Relaxed point defects in CaMg7Si8As16 (P1)

Each is one defect in a periodic cell, named by the atoms that it adds and removes. Nearby atoms may have rearranged, and its site needn't be the most stable one. Unless it was free, the lattice is the bulk crystal's, which may come from another functional.

As in place of one Ca atom (As33CaMg14Si16, charge -3), loosely relaxed in r2SCAN:
64
Lattice="9.4951 -8.3851 -0.0197 -0.3441 8.4065 9.5056 -0.396 -8.4235 9.5184" pbc="T T T"
As 2.43 -2.684 1.455
Si 7.365 -5.274 2.035
As 6.103 -7.265 2.341
Si 2.003 -0.819 2.762
As 9.332 -9.461 3.722
As 8.981 -5.059 3.764
Mg 4.869 -3.145 4.342
Si 4.928 -7.42 4.387
As 3.691 -0.799 4.424
As 3.569 -5.471 4.569
Si 8.99 -11.475 4.952
Mg 8.865 -7.271 5.19
As 6.873 -11.4 6.048
As 6.47 -7.469 6.188
As 6.847 -2.983 6.167
As 1.464 -3.121 6.268
Si 2.477 -5.204 6.654
Mg 2.609 -0.726 6.759
As 1.084 -7.06 7.187
As 1.023 1.342 7.285
Si 6.528 -9.492 7.421
Mg 6.295 -5.195 7.453
Si 6.659 -1.035 7.522
Si 1.554 3.577 7.957
As 4.429 -9.582 8.525
As 3.934 -5.043 8.547
As 4.487 -1.101 8.577
Ca 0.313 -3.765 8.816
As 3.798 3.44 8.762
As 8.609 -1.06 8.897
As 8.298 -9.686 8.991
Si -0.196 -7.291 9.247
As 7.677 -13.949 9.338
Si -0.104 0.736 9.258
As 7.846 -5.883 9.424
As 0.112 4.212 9.721
Mg 3.859 -7.35 9.894
Si 4.069 -3.068 9.86
Si 4.11 -11.42 10.001
Mg 3.919 1.105 9.981
As 1.478 -7.238 11.014
As 2.008 -3.034 11.03
As 1.512 0.841 11.002
Mg 7.311 -1.027 11.184
Mg 7.205 -9.502 11.349
As 5.879 -3.264 11.372
As 5.788 -11.673 11.63
Si 6.953 -5.363 11.55
As 5.726 -7.342 11.772
Mg 1.392 3.324 11.947
Si 1.6 -1.095 12.314
Mg 1.653 -5.117 12.675
As 8.606 -5.098 13.242
As 8.952 -9.571 13.298
Mg 4.622 -3.252 13.681
Si 4.67 -7.34 13.869
As 3.288 -0.967 13.986
As 3.484 -5.471 14.468
Si 8.576 -11.519 14.618
Mg 8.556 -7.328 14.67
As 1.163 -3.372 15.64
As 6.191 -7.542 15.686
Mg 2.023 -1.01 16.346
Mg 5.378 -5.222 16.588

As in place of one Ca atom (As33CaMg14Si16, charge +2, atomic moments summing to 0.5 μB), loosely relaxed in r2SCAN:
64
Lattice="9.4951 -8.3851 -0.0197 -0.3441 8.4065 9.5056 -0.396 -8.4235 9.5184" pbc="T T T"
As 2.311 -3.009 1.402
Si 7.336 -5.298 2.108
As 6.048 -7.244 2.382
Si 1.896 -1.004 2.714
As 9.291 -9.547 3.744
As 8.958 -5.114 3.837
Mg 4.926 -3.205 4.309
As 3.658 -0.885 4.301
Si 4.914 -7.441 4.433
As 3.633 -5.494 4.746
Si 9.035 -11.52 5.013
Mg 8.842 -7.365 5.175
As 6.837 -3.013 6.129
As 6.466 -7.507 6.208
As 1.54 -3.194 6.24
As 7.006 -11.436 6.289
Mg 2.64 -0.881 6.715
Si 2.48 -5.268 6.797
Si 2.468 3.143 6.854
As 1.056 -7.145 7.108
As 1.12 1.234 7.136
Si 6.481 -1.085 7.42
Si 6.525 -9.431 7.512
Mg 6.318 -5.219 7.467
As 4.382 -9.62 8.505
As 3.995 -5.139 8.61
Ca -0.106 -3.299 8.624
As 4.438 -1.199 8.592
As 4.004 3.263 8.628
As 8.252 -0.952 9.073
As 0.098 5.224 9.068
As 8.146 -9.167 9.203
Si 0.02 -7.407 9.214
Si 0.048 1.067 9.229
As 8.121 -5.411 9.43
As 7.998 -14.052 9.543
Si 4.051 -11.55 9.807
Mg 3.955 -7.418 9.915
Si 4.006 -3.158 9.877
Mg 3.938 1.007 9.977
As 1.857 -3.002 10.819
As 1.573 -7.47 10.974
As 1.56 0.894 11.03
Mg 7.07 -1.041 11.438
As 5.72 -11.695 11.484
As 5.729 -3.276 11.513
Mg 7.066 -9.419 11.554
Si 7.01 -5.222 11.555
As 5.694 -7.165 11.86
Si 1.582 -1.138 12.236
Mg 1.44 -5.168 12.279
Mg 1.482 3.137 12.369
As 8.575 -5.112 13.302
As -0.512 -1.215 13.366
Si 4.505 -7.308 13.914
Mg 4.739 -3.225 13.935
As 3.314 -1.025 13.875
As 3.187 -5.341 14.268
Si 8.535 -11.548 14.604
Mg 8.442 -7.362 14.653
As 6.066 -7.503 15.703
Mg 2.149 -0.924 16.203
As 0.801 -3.252 16.3
Mg 5.968 -5.29 17.071

As in place of one Ca atom (As33CaMg14Si16, charge -2, atomic moments summing to 0.5 μB), loosely relaxed in r2SCAN:
64
Lattice="9.4951 -8.3851 -0.0197 -0.3441 8.4065 9.5056 -0.396 -8.4235 9.5184" pbc="T T T"
As 2.376 -2.863 1.523
Si 7.354 -5.27 2.025
As 6.092 -7.253 2.352
Si 1.919 -0.893 2.751
As 8.977 -5.047 3.746
As 9.285 -9.482 3.755
As 3.68 -0.829 4.348
Si 4.949 -7.424 4.415
Mg 4.902 -3.155 4.376
As 3.616 -5.475 4.65
Si 8.976 -11.489 4.989
Mg 8.834 -7.263 5.177
As 6.862 -11.398 6.079
As 6.465 -7.493 6.234
As 6.885 -3.021 6.172
As 1.481 -3.115 6.256
Si 2.477 -5.199 6.706
Mg 2.635 -0.717 6.714
As 1.069 -7.048 7.187
As 1.015 1.339 7.248
Si 6.497 -9.507 7.467
Mg 6.33 -5.21 7.504
Si 6.652 -1.057 7.49
Si 1.609 3.556 7.888
As 4.369 -9.597 8.546
As 3.954 -5.043 8.576
As 4.493 -1.118 8.553
As 3.812 3.398 8.741
Ca 0.279 -3.695 8.8
As 8.571 -0.996 8.898
As 8.282 -9.635 9.024
Si -0.191 -7.252 9.248
Si -0.073 0.763 9.249
As 7.681 -13.919 9.331
As 7.97 -5.79 9.479
As 0.093 4.481 9.47
Mg 3.857 -7.351 9.898
Si 4.072 -3.063 9.869
Si 4.072 -11.474 9.979
Mg 3.946 1.071 9.968
As 1.477 -7.31 11.012
As 2.003 -3.031 11.019
As 1.54 0.84 10.993
Mg 7.288 -0.992 11.201
Mg 7.173 -9.498 11.368
As 5.884 -3.236 11.381
As 5.749 -11.679 11.623
Si 6.967 -5.323 11.558
As 5.745 -7.311 11.746
Mg 1.468 3.215 12.168
Si 1.609 -1.097 12.317
Mg 1.655 -5.145 12.64
As 8.951 -9.552 13.283
As 8.602 -5.1 13.256
Mg 4.62 -3.263 13.686
Si 4.655 -7.35 13.825
As 3.308 -0.964 13.978
As 3.473 -5.489 14.452
Si 8.597 -11.512 14.592
Mg 8.533 -7.33 14.684
As 1.188 -3.358 15.611
As 6.158 -7.562 15.661
Mg 2.02 -0.981 16.316
Mg 5.389 -5.235 16.568

As in place of one Mg atom (As33Ca2Mg13Si16, charge +3), relaxed in r2SCAN:
64
Lattice="9.4951 -8.3851 -0.0197 -0.3441 8.4065 9.5056 -0.396 -8.4235 9.5184" pbc="T T T"
As 2.194 -2.976 1.325
Si 7.331 -5.284 2.033
As 6.067 -7.267 2.346
Si 1.949 -1.092 2.736
As 9.336 -9.545 3.789
As 8.911 -5.07 3.802
Si 4.981 -7.313 4.445
Mg 5.068 -3.222 4.374
As 3.66 -1.014 4.394
As 3.634 -5.423 4.709
Si 8.983 -11.528 5.015
Mg 8.86 -7.329 5.145
As 6.931 -11.434 6.223
As 6.496 -7.444 6.22
As 1.463 -3.232 6.296
As 6.943 -3.025 6.287
Si 2.555 -5.238 6.785
Mg 2.542 -0.84 6.752
Si 2.569 3.109 6.862
As 1.084 -7.156 7.122
As 1.02 1.36 7.196
Si 6.52 -9.436 7.4
Si 6.53 -1.032 7.537
Mg 6.335 -5.257 7.626
Ca 0.186 4.916 8.424
As 4.361 -9.555 8.527
As 4.404 -1.172 8.578
As 3.967 -5.068 8.658
As 4.048 3.292 8.655
Ca 0.083 -3.306 8.816
As 8.351 -1.026 9.048
As 8.146 -9.273 9.087
Si -0.044 -7.469 9.29
Si -0.105 1.079 9.31
As 8.064 -13.975 9.506
As 8.03 -5.441 9.594
Si 3.927 -11.566 9.907
Si 4.029 -3.075 9.929
Mg 3.866 -7.306 9.987
Mg 3.905 1.01 9.968
As 1.52 -7.501 11.046
As 1.949 -2.963 11.026
As 1.527 0.943 11.041
Mg 7.039 -9.391 11.434
Mg 7.195 -1.046 11.391
As 5.714 -11.676 11.467
Si 6.93 -5.244 11.647
As 5.737 -3.22 11.567
As 5.632 -7.199 11.907
Si 1.515 -1.041 12.293
Mg 1.444 3.253 12.317
Mg 1.435 -5.197 12.352
As 8.891 -9.51 13.28
As 8.55 -5.123 13.343
Mg 4.639 -3.291 13.938
Si 4.525 -7.477 13.974
As 3.314 -0.906 13.999
As 3.239 -5.508 14.276
Si 8.52 -11.466 14.515
Mg 8.405 -7.357 14.671
As 1.334 -3.235 15.339
As 6.065 -7.515 15.758
As 2.183 -0.94 16.236
Mg 6.002 -5.264 17.07

As in place of one Mg atom (As33Ca2Mg13Si16, charge +1), relaxed in r2SCAN:
64
Lattice="9.4951 -8.3851 -0.0197 -0.3441 8.4065 9.5056 -0.396 -8.4235 9.5184" pbc="T T T"
As 2.269 -3.02 1.395
Si 7.359 -5.313 2.095
As 6.058 -7.249 2.374
Si 2.023 -1.112 2.749
As -0.147 -1.134 3.746
As 8.952 -5.134 3.82
Si 4.929 -7.406 4.43
Mg 5.048 -3.237 4.425
As 3.705 -0.973 4.416
As 3.649 -5.459 4.76
Si 8.948 -11.506 4.985
Mg 8.805 -7.366 5.197
As 1.513 -3.194 6.124
As 6.912 -11.413 6.251
As 6.426 -7.51 6.253
As 6.965 -3.025 6.272
Mg 2.523 -0.84 6.737
Si 2.474 -5.236 6.799
Si 2.484 3.132 6.804
As 1.113 -7.14 7.178
As 1.029 1.292 7.18
Si 6.506 -9.461 7.543
Si 6.546 -1.007 7.48
Mg 6.304 -5.265 7.567
As 4.413 -1.111 8.538
As 4.387 -9.762 8.623
Ca 0.115 -3.338 8.631
As 4.036 3.226 8.599
Ca 0.111 5.048 8.623
As 3.951 -4.968 8.679
As 8.254 -9.313 9.11
As 8.305 -0.892 9.064
Si -0.037 -7.354 9.235
Si -0.065 1.068 9.289
As 8.013 -5.482 9.514
As 8.071 -13.899 9.556
As 3.869 -7.354 9.886
Si 4.015 -2.978 9.935
Si 4.012 -11.672 9.952
Mg 3.896 1.027 9.991
As 1.884 -2.9 10.911
As 1.591 -7.452 11.054
As 1.518 0.981 11.052
Mg 7.06 -9.499 11.391
Mg 7.142 -1.017 11.389
Si 6.912 -5.23 11.536
As 5.733 -11.75 11.566
As 5.717 -3.221 11.563
As 5.599 -7.242 11.812
Si 1.547 -1.02 12.285
Mg 1.477 -5.071 12.367
Mg 1.439 3.251 12.406
As 8.9 -9.552 13.28
As 8.477 -5.135 13.308
Si 4.503 -7.41 13.933
Mg 4.612 -3.204 13.941
As 3.292 -0.934 13.907
As 3.247 -5.47 14.265
Si 8.612 -11.54 14.541
Mg 8.52 -7.373 14.702
As 6.114 -7.502 15.66
As 1.179 -3.212 15.682
Mg 2.237 -0.895 16.273
Mg 6.008 -5.283 17.061

As in place of one Mg atom (As33Ca2Mg13Si16, charge +2, atomic moments summing to 0.5 μB), loosely relaxed in r2SCAN:
64
Lattice="9.4951 -8.3851 -0.0197 -0.3441 8.4065 9.5056 -0.396 -8.4235 9.5184" pbc="T T T"
As 2.221 -2.973 1.351
Si 7.315 -5.291 2.04
As 6.032 -7.259 2.371
Si 1.953 -1.079 2.742
As 9.322 -9.538 3.765
As 8.905 -5.091 3.789
Mg 5.052 -3.219 4.364
As 3.687 -0.985 4.376
Si 4.946 -7.327 4.472
As 3.619 -5.419 4.734
Si 8.975 -11.507 5.019
Mg 8.855 -7.342 5.148
As 6.918 -11.432 6.225
As 6.491 -7.449 6.229
As 1.459 -3.176 6.283
As 6.939 -3.029 6.269
Mg 2.578 -0.837 6.733
Si 2.525 -5.187 6.809
Si 2.545 3.068 6.812
As 1.055 -7.046 7.152
As 1.032 1.295 7.193
Si 6.526 -9.437 7.427
Si 6.539 -1.033 7.523
Mg 6.338 -5.25 7.631
As 4.365 -9.58 8.512
Ca 0.198 4.982 8.48
As 4.418 -1.166 8.58
As 4.023 3.285 8.621
As 3.969 -5.062 8.668
Ca 0.088 -3.325 8.796
As 8.173 -9.296 9.098
As 8.335 -0.984 9.054
Si -0.056 -7.424 9.281
Si -0.099 1.066 9.303
As 8.035 -13.958 9.508
As 8.06 -5.433 9.583
Si 3.941 -11.572 9.893
Si 4.031 -3.073 9.934
Mg 3.862 -7.328 9.958
Mg 3.9 1.02 9.967
As 1.518 -7.494 11.037
As 1.939 -2.968 11.013
As 1.526 0.941 11.045
Mg 7.078 -9.412 11.441
Mg 7.167 -1.03 11.387
As 5.718 -11.675 11.471
Si 6.951 -5.25 11.631
As 5.746 -3.232 11.562
As 5.667 -7.219 11.856
Si 1.527 -1.051 12.3
Mg 1.45 3.25 12.328
Mg 1.439 -5.2 12.357
As 8.911 -9.525 13.312
As 8.553 -5.114 13.35
Si 4.574 -7.465 13.926
Mg 4.632 -3.301 13.927
As 3.307 -0.931 14.014
As 3.259 -5.54 14.252
Si 8.543 -11.503 14.525
Mg 8.433 -7.345 14.695
As 1.289 -3.294 15.418
As 6.077 -7.518 15.741
As 2.131 -0.953 16.252
Mg 5.987 -5.269 17.058

As in place of one Si atom (As33Ca2Mg14Si15, charge +1), relaxed in r2SCAN:
64
Lattice="9.4951 -8.3851 -0.0197 -0.3441 8.4065 9.5056 -0.396 -8.4235 9.5184" pbc="T T T"
As 2.255 -2.972 1.401
Si 7.321 -5.266 2.091
As 6.054 -7.222 2.362
Si 1.906 -1.064 2.744
As 9.273 -9.541 3.75
As 8.91 -5.123 3.823
Si 4.937 -7.401 4.42
Mg 5.024 -3.219 4.402
As 3.583 -0.98 4.479
As 3.651 -5.461 4.738
Si 8.974 -11.508 5.02
Mg 8.823 -7.363 5.182
As 1.568 -3.164 6.117
As 6.455 -7.506 6.224
As 6.959 -3.027 6.249
As 6.935 -11.435 6.263
Si 2.486 -5.237 6.783
Mg 2.509 -0.832 6.851
Si 2.469 3.144 6.87
As 1.058 -7.101 7.177
As 1.024 1.302 7.196
Si 6.51 -9.451 7.52
Si 6.528 -1.053 7.512
Mg 6.309 -5.271 7.554
As 4.39 -9.612 8.58
As 3.96 -5.096 8.633
Ca 0.136 -3.393 8.614
As 4.421 -1.18 8.597
Ca 0.111 5.022 8.631
As 3.991 3.3 8.665
As 8.281 -9.35 9.076
As 8.31 -0.907 9.052
Si -0.074 -7.346 9.273
Si -0.072 1.044 9.298
As 8 -5.516 9.536
As 8.015 -13.895 9.554
Si 3.99 -11.528 9.928
Mg 3.861 -7.386 9.912
Si 4.028 -3.121 9.914
Mg 3.905 1.028 9.987
As 1.906 -2.972 10.911
As 1.52 -7.477 11.034
As 1.526 0.941 11.041
Mg 7.147 -9.492 11.405
Mg 7.112 -1.015 11.368
As 5.715 -11.679 11.548
As 5.745 -3.261 11.547
Si 6.978 -5.245 11.607
As 5.727 -7.243 11.786
Mg 1.401 -5.172 12.32
Si 1.586 -1.069 12.268
Mg 1.487 3.243 12.354
As 8.953 -9.567 13.289
As 8.564 -5.114 13.333
As 4.555 -7.393 13.91
Mg 4.669 -3.177 13.928
As 3.311 -0.939 13.904
As 3.18 -5.382 14.298
Si 8.613 -11.541 14.535
Mg 8.526 -7.37 14.672
As 1.194 -3.223 15.666
As 6.153 -7.496 15.759
Mg 2.206 -0.852 16.249
Mg 5.949 -5.238 17.104

Ca in place of one As atom (As31Ca3Mg14Si16, charge +1), loosely relaxed in r2SCAN:
64
Lattice="9.4951 -8.3851 -0.0197 -0.3441 8.4065 9.5056 -0.396 -8.4235 9.5184" pbc="T T T"
As 2.202 -2.954 1.349
Si 7.253 -5.274 2.178
As 5.969 -7.235 2.466
Si 1.926 -1.04 2.719
As 9.29 -9.464 3.724
As 8.914 -5.039 3.852
Mg 4.975 -3.275 4.434
As 3.658 -0.963 4.374
Si 4.842 -7.727 4.549
As 3.666 -5.609 4.765
Si 8.999 -11.41 5.015
Mg 8.867 -7.294 5.177
As 1.593 -3.13 6.082
As 6.52 -7.452 6.206
As 6.937 -11.379 6.256
As 6.98 -2.943 6.25
Si 2.471 -5.214 6.756
Mg 2.572 -0.759 6.753
Si 2.551 3.276 6.795
As 1.085 1.425 7.146
As 0.922 -6.981 7.167
Mg 6.208 -5.206 7.432
Si 6.535 -9.359 7.521
Si 6.518 -0.981 7.524
Ca 0.065 4.951 8.514
As 3.926 -5.028 8.622
Ca 0.182 -3.401 8.606
As 4.405 -1.119 8.612
As 4.019 3.367 8.643
As 4.435 -9.544 8.656
As 8.35 -0.908 9.024
As 8.326 -9.328 9.052
Si -0.065 1.117 9.236
Si -0.112 -7.301 9.303
As 7.9 -5.508 9.391
As 8.022 -13.855 9.664
Si 3.946 -3.06 9.925
Si 3.984 -11.506 9.955
Mg 3.932 -7.279 9.961
Mg 3.867 1.096 10.029
As 1.842 -2.88 10.942
As 1.546 -7.46 10.993
As 1.45 1.024 11.008
Mg 7.023 -9.413 11.317
Mg 7.104 -0.932 11.354
Si 6.988 -5.179 11.458
As 5.689 -11.658 11.586
As 5.704 -3.196 11.563
As 5.691 -7.132 11.883
Mg 1.372 -5.128 12.239
Si 1.533 -0.898 12.377
Mg 1.5 3.253 12.397
As 8.797 -9.471 13.185
As 8.454 -5.056 13.337
Ca 3.636 -2.263 13.711
Si 4.499 -7.424 13.919
Mg 5.78 -4.696 13.934
As 3.23 -5.437 14.201
Si 8.598 -11.4 14.478
Mg 8.394 -7.378 14.666
As 1.262 -3.023 15.58
As 6.015 -7.425 15.747
Mg 1.84 -0.824 16.911
Mg 6.016 -5.213 17.22

Ca in place of one As atom (As31Ca3Mg14Si16, charge +3), loosely relaxed in r2SCAN:
64
Lattice="9.4951 -8.3851 -0.0197 -0.3441 8.4065 9.5056 -0.396 -8.4235 9.5184" pbc="T T T"
As 2.184 -2.925 1.227
Si 7.307 -5.236 2.137
As 6.021 -7.198 2.419
Si 1.912 -1.048 2.679
As 9.291 -9.45 3.716
As 8.93 -5.068 3.849
As 3.655 -0.996 4.326
Mg 5.046 -3.233 4.428
Si 4.859 -7.675 4.473
As 3.735 -5.55 4.766
Si 8.943 -11.394 4.988
Mg 8.81 -7.305 5.18
As 6.847 -11.374 6.15
As 1.467 -3.144 6.161
As 6.484 -7.507 6.258
As 7.014 -2.962 6.27
Si 2.425 -5.219 6.695
Mg 2.537 -0.77 6.663
Si 2.546 3.293 6.818
As 1.015 -7.077 7.143
As 1.09 1.437 7.086
Mg 5.996 -5.215 7.348
Si 6.557 -9.466 7.541
Si 6.581 -0.956 7.486
As 4.424 -1.058 8.521
Ca -0.174 4.884 8.496
As 4.038 3.365 8.647
As 4.483 -9.577 8.676
As 3.745 -4.976 8.679
Ca 0.734 -3.476 8.955
As 8.381 -0.837 9.019
As 8.513 -9.421 9.081
Si -0.071 1.133 9.129
Si -0.112 -7.204 9.25
As 7.721 -5.656 9.304
As 8.099 -13.701 9.619
Mg 3.984 -7.278 9.942
Si 4.077 -2.963 9.868
Si 4.02 -11.518 9.968
Mg 3.919 1.094 9.997
As 1.573 -7.487 10.913
As 1.437 1.07 10.924
Mg 6.952 -9.347 11.269
Mg 7.125 -0.917 11.346
Si 6.997 -5.168 11.416
As 2.229 -2.823 11.445
As 5.728 -11.642 11.588
As 5.714 -3.18 11.583
Si 0.758 -1.051 11.558
As 5.665 -7.09 11.906
Mg 1.401 -5.266 12.335
Mg 1.531 3.338 12.403
As 8.745 -9.481 13.267
As 8.485 -5.021 13.273
Si 4.476 -7.442 13.938
Mg 5.783 -4.807 13.885
Ca 3.738 -2.222 14.055
As 3.233 -5.443 14.237
Si 8.652 -11.479 14.518
Mg 8.439 -7.281 14.672
As 6.046 -7.413 15.721
As 1.242 -2.976 15.744
Mg 6.046 -5.166 17.192
Mg 1.574 -0.98 17.541

Ca in place of one As atom (As31Ca3Mg14Si16, charge +5), relaxed in r2SCAN:
64
Lattice="9.4951 -8.3851 -0.0197 -0.3441 8.4065 9.5056 -0.396 -8.4235 9.5184" pbc="T T T"
As 2.179 -2.852 1.161
Si 7.366 -5.162 2.08
As 6.083 -7.187 2.317
Si 1.892 -1.027 2.671
As 9.278 -9.477 3.717
As 8.937 -5.071 3.826
As 3.599 -1.002 4.342
Si 5.22 -7.012 4.445
Mg 5.051 -3.154 4.403
As 3.548 -5.477 4.685
Si 8.947 -11.423 4.982
Mg 8.824 -7.319 5.142
As 6.834 -11.407 6.109
As 1.435 -3.149 6.217
As 6.466 -7.486 6.311
As 6.992 -2.978 6.258
Mg 2.522 -0.773 6.691
Si 2.397 -5.196 6.773
Si 2.516 3.27 6.818
As 1.035 -7.086 7.15
As 1.051 1.417 7.093
Si 6.527 -9.543 7.522
Mg 6.031 -5.162 7.489
Si 6.594 -0.96 7.475
As 4.448 -1.055 8.521
Ca -0.167 4.87 8.465
As 4.438 -9.591 8.599
As 4.003 3.363 8.642
As 3.73 -4.978 8.727
As 8.405 -9.452 9.006
Ca 0.704 -3.411 9.022
As 8.401 -0.841 8.994
Si -0.119 1.062 9.116
Si -0.102 -7.202 9.254
As 7.77 -5.654 9.35
As 8.098 -13.7 9.561
Si 4.016 -11.508 9.931
Mg 3.976 -7.319 9.935
Si 4.113 -2.947 9.879
Mg 3.877 1.096 9.946
As 1.571 -7.467 10.919
As 1.428 1.045 10.892
Mg 6.993 -9.365 11.255
Mg 7.171 -1.01 11.324
Si 6.969 -5.206 11.445
As 2.292 -2.811 11.494
As 5.703 -11.638 11.575
As 5.703 -3.214 11.622
Si 0.92 -1.014 11.778
As 5.658 -7.144 11.901
Mg 1.423 3.383 12.197
Mg 1.429 -5.27 12.355
As 8.75 -9.486 13.302
As 8.494 -5.053 13.275
Si 4.463 -7.485 13.929
Mg 5.83 -4.961 13.94
Ca 3.791 -2.446 14.147
As 3.23 -5.486 14.253
Si 8.65 -11.503 14.528
Mg 8.438 -7.281 14.708
As 6.027 -7.419 15.715
As 1.24 -2.991 15.74
Mg 6 -5.178 17.192
Mg 1.507 -1.018 17.581

Ca in place of one As atom (As31Ca3Mg14Si16, charge -1), relaxed in r2SCAN:
64
Lattice="9.4951 -8.3851 -0.0197 -0.3441 8.4065 9.5056 -0.396 -8.4235 9.5184" pbc="T T T"
As 2.337 -2.947 1.482
Si 7.346 -5.21 2.085
As 6.025 -7.109 2.334
Si 1.989 -1.04 2.833
As 8.888 -5.075 3.861
As -0.115 -1.172 3.873
Si 4.903 -7.437 4.366
Mg 5.023 -3.22 4.402
As 3.701 -0.949 4.468
As 3.664 -5.495 4.781
Si 9.009 -11.573 5.057
Mg 8.884 -7.344 5.188
As 6.887 -11.475 6.142
As 6.477 -7.584 6.133
As 1.585 -3.248 6.185
As 6.892 -3.052 6.353
Si 2.61 3.224 6.662
Mg 2.525 -0.868 6.772
Si 2.49 -5.331 6.854
As 1.146 1.387 7.124
As 1.075 -7.226 7.263
Si 6.535 -9.512 7.454
Mg 6.191 -5.454 7.523
Si 6.462 -1.004 7.558
Ca -0.019 -3.423 8.54
As 4.423 -9.565 8.566
As 4.321 -1.188 8.643
As 3.941 3.355 8.643
Ca 0.35 4.902 8.686
As 3.868 -5.042 8.758
As 8.329 -9.285 8.993
As 8.254 -1.034 9.192
Si -0.025 1.121 9.234
Si -0.096 -7.463 9.368
As 7.983 -13.997 9.531
As 7.97 -5.513 9.61
Ca 6.342 -3.212 9.742
Si 4.039 -11.48 9.92
Mg 3.908 1.048 9.938
Mg 3.893 -7.365 10.016
Si 3.698 -3.07 10.258
As 1.49 -2.937 10.965
As 1.529 0.964 11.021
As 1.512 -7.467 11.112
Mg 7.207 -9.434 11.363
As 5.779 -11.615 11.536
Mg 7.056 -0.906 11.678
Si 6.846 -5.28 11.777
As 5.72 -7.366 11.91
Si 1.49 -1.019 12.328
Mg 1.518 3.235 12.394
Mg 1.443 -5.148 12.456
Mg 5.183 -3.028 12.81
As 8.869 -9.484 13.383
As 8.618 -5.181 13.356
As 3.396 -1.065 13.778
Si 4.567 -7.423 13.93
As 3.46 -5.352 14.156
Si 8.562 -11.499 14.604
Mg 8.469 -7.328 14.822
As 1.166 -3.167 15.653
As 6.059 -7.491 15.781
Mg 2.309 -0.878 16.151
Mg 5.906 -5.23 17.069

Ca in place of one As atom (As31Ca3Mg14Si16, charge +2, atomic moments summing to 0.4 μB), loosely relaxed in r2SCAN:
64
Lattice="9.4951 -8.3851 -0.0197 -0.3441 8.4065 9.5056 -0.396 -8.4235 9.5184" pbc="T T T"
As 2.202 -2.931 1.32
Si 7.256 -5.256 2.18
As 5.974 -7.224 2.439
Si 1.917 -1.035 2.72
As 9.285 -9.457 3.731
As 8.91 -5.053 3.863
Mg 4.992 -3.25 4.44
As 3.651 -0.97 4.372
Si 4.768 -7.686 4.463
As 3.655 -5.567 4.751
Si 8.989 -11.405 5.014
Mg 8.82 -7.306 5.191
As 1.57 -3.12 6.106
As 6.911 -11.394 6.226
As 6.434 -7.496 6.165
As 7.002 -2.95 6.254
Mg 2.566 -0.752 6.738
Si 2.457 -5.202 6.751
Si 2.552 3.278 6.81
As 1.076 1.426 7.133
As 0.933 -6.974 7.176
Mg 6.157 -5.232 7.399
Si 6.495 -9.395 7.497
Si 6.554 -0.978 7.516
Ca 0.019 4.917 8.508
As 3.889 -5.016 8.639
As 4.429 -1.107 8.582
As 4.036 3.372 8.638
As 4.424 -9.553 8.664
Ca 0.269 -3.395 8.679
As 8.313 -9.349 9.014
As 8.387 -0.896 9.015
Si -0.094 1.102 9.198
Si -0.105 -7.273 9.309
As 7.854 -5.541 9.369
As 8.041 -13.823 9.676
Si 4.025 -3.033 9.903
Si 3.995 -11.507 9.962
Mg 3.964 -7.284 9.963
Mg 3.907 1.105 9.984
As 1.569 -7.465 10.978
As 1.952 -2.898 11.045
As 1.472 1.069 10.956
Mg 7.048 -9.405 11.306
Mg 7.123 -0.93 11.348
Si 6.992 -5.188 11.454
As 5.698 -11.641 11.601
As 5.723 -3.196 11.576
As 5.701 -7.14 11.9
Si 1.418 -0.895 12.202
Mg 1.375 -5.192 12.294
Mg 1.498 3.303 12.383
As 8.825 -9.458 13.235
As 8.47 -5.046 13.319
Ca 3.64 -2.321 13.76
Si 4.499 -7.439 13.929
Mg 5.798 -4.749 13.939
As 3.237 -5.446 14.221
Si 8.629 -11.431 14.501
Mg 8.4 -7.33 14.689
As 1.276 -3.011 15.612
As 6.018 -7.42 15.753
Mg 1.723 -0.863 17.106
Mg 6.037 -5.202 17.226

Ca in place of one As atom (As31Ca3Mg14Si16, charge +4, atomic moments summing to 0.4 μB), loosely relaxed in r2SCAN:
64
Lattice="9.4951 -8.3851 -0.0197 -0.3441 8.4065 9.5056 -0.396 -8.4235 9.5184" pbc="T T T"
As 2.181 -2.889 1.191
Si 7.331 -5.199 2.108
As 6.055 -7.197 2.355
Si 1.9 -1.038 2.673
As 9.283 -9.465 3.713
As 8.931 -5.068 3.836
As 3.626 -0.995 4.33
Si 5.006 -7.386 4.45
Mg 5.038 -3.196 4.419
As 3.631 -5.495 4.721
Si 8.944 -11.41 4.981
Mg 8.822 -7.313 5.155
As 6.838 -11.385 6.122
As 1.439 -3.146 6.203
As 6.482 -7.497 6.281
As 7.005 -2.975 6.26
Si 2.402 -5.209 6.729
Mg 2.526 -0.773 6.67
Si 2.535 3.283 6.819
As 1.024 -7.085 7.147
As 1.07 1.427 7.092
Mg 6.014 -5.195 7.427
Si 6.537 -9.496 7.528
Si 6.59 -0.96 7.473
As 4.438 -1.063 8.51
Ca -0.166 4.873 8.474
As 4.449 -9.587 8.622
As 4.023 3.362 8.646
As 3.729 -4.981 8.702
As 8.428 -9.447 9.03
Ca 0.716 -3.427 9.004
As 8.393 -0.84 9.001
Si -0.108 1.077 9.117
Si -0.11 -7.2 9.249
As 7.752 -5.654 9.329
As 8.098 -13.696 9.591
Si 4.018 -11.511 9.945
Mg 3.981 -7.306 9.936
Si 4.104 -2.958 9.866
Mg 3.903 1.088 9.961
As 1.57 -7.478 10.914
As 1.434 1.057 10.896
Mg 6.989 -9.364 11.265
Mg 7.151 -0.966 11.328
Si 6.978 -5.194 11.43
As 2.284 -2.819 11.485
As 5.709 -11.639 11.587
As 5.713 -3.199 11.597
Si 0.897 -1.021 11.728
As 5.663 -7.126 11.903
Mg 1.471 3.353 12.297
Mg 1.417 -5.273 12.352
As 8.763 -9.481 13.296
As 8.485 -5.041 13.272
Si 4.464 -7.457 13.933
Mg 5.801 -4.876 13.912
Ca 3.804 -2.266 14.123
As 3.233 -5.451 14.244
Si 8.659 -11.494 14.529
Mg 8.43 -7.274 14.698
As 6.029 -7.414 15.719
As 1.254 -2.978 15.74
Mg 6.025 -5.166 17.189
Mg 1.521 -1.004 17.585
